Relaxed point defects in SrCe2O4 (Pnma)

Each is one defect in a periodic cell, named by the atoms that it adds and removes. Nearby atoms may have rearranged, and its site needn't be the most stable one. Unless it was free, the lattice is the bulk crystal's, which may come from another functional.

One Sr vacancy (Ce24O48Sr11, net moment 22 μB), relaxed in r2SCAN:
83
Lattice="10.23 0 0 10.23 10.7766 0 20.46 0 12.3162" pbc="T T T"
O 6.485 0.898 0.186
O 6.485 4.506 0.192
O 16.715 8.067 0.192
O 9.521 0.898 0.919
O 9.531 4.507 1.04
O 9.531 8.066 1.04
Ce 11.14 2.681 1.344
Ce 21.37 9.892 1.344
Ce 4.375 0.898 1.407
Ce 14.619 4.49 1.439
Ce 11.182 6.287 1.364
Ce 14.618 8.083 1.439
Sr 7.711 2.681 1.798
Sr 17.915 6.287 1.79
Sr 17.941 9.892 1.799
O 12.494 0.898 2.351
O 12.485 4.468 2.36
O 12.485 8.105 2.36
O 15.355 2.682 2.635
O 15.367 6.287 2.639
O 15.354 9.891 2.635
O 10.199 2.641 3.498
O 20.548 6.286 3.513
O 20.428 9.932 3.497
O 7.358 0.898 3.797
O 17.615 4.494 3.781
O 17.615 8.079 3.781
Sr 12.804 2.675 4.359
Sr 23.068 6.287 4.354
Sr 23.034 9.898 4.359
Ce 19.758 4.488 4.689
Ce 19.759 8.085 4.689
Ce 9.429 0.898 4.825
Ce 16.265 2.709 4.795
Ce 16.296 6.287 4.81
Ce 26.495 9.864 4.795
O 14.638 4.511 5.096
O 24.868 8.062 5.096
O 14.663 0.898 5.175
O 11.554 0.898 5.949
O 21.89 4.494 5.99
O 21.89 8.079 5.99
O 19.139 2.85 6.221
O 29.369 9.723 6.221
O 19.067 6.287 6.25
O 15.959 2.842 7.131
O 26.189 9.731 7.131
O 26.249 6.287 7.169
Ce 24.61 4.513 7.487
Ce 24.61 8.06 7.488
Ce 14.659 0.898 7.595
Ce 21.19 2.683 7.569
Ce 21.136 6.287 7.566
Ce 31.42 9.89 7.569
Sr 17.876 4.323 7.956
Sr 28.106 8.25 7.956
O 23.339 2.708 8.425
O 33.57 9.865 8.425
O 23.254 6.287 8.524
O 20.434 4.474 8.777
O 30.664 8.099 8.777
O 20.81 0.898 8.943
O 25.51 4.485 9.706
O 25.51 8.088 9.706
O 25.392 0.898 9.84
O 28.43 6.287 10.005
O 28.452 2.802 10.152
O 28.452 9.771 10.151
Sr 22.924 0.898 10.447
Sr 22.993 4.492 10.506
Sr 33.223 8.081 10.506
Ce 19.489 0.898 10.817
Ce 26.287 2.7 10.913
Ce 26.296 6.287 10.875
Ce 36.517 9.873 10.913
Ce 29.789 4.513 10.973
Ce 29.789 8.06 10.973
O 31.399 2.76 11.311
O 31.434 6.287 11.301
O 31.399 9.813 11.311
O 24.164 2.727 12.19
O 34.396 6.287 12.181
O 34.394 9.846 12.19
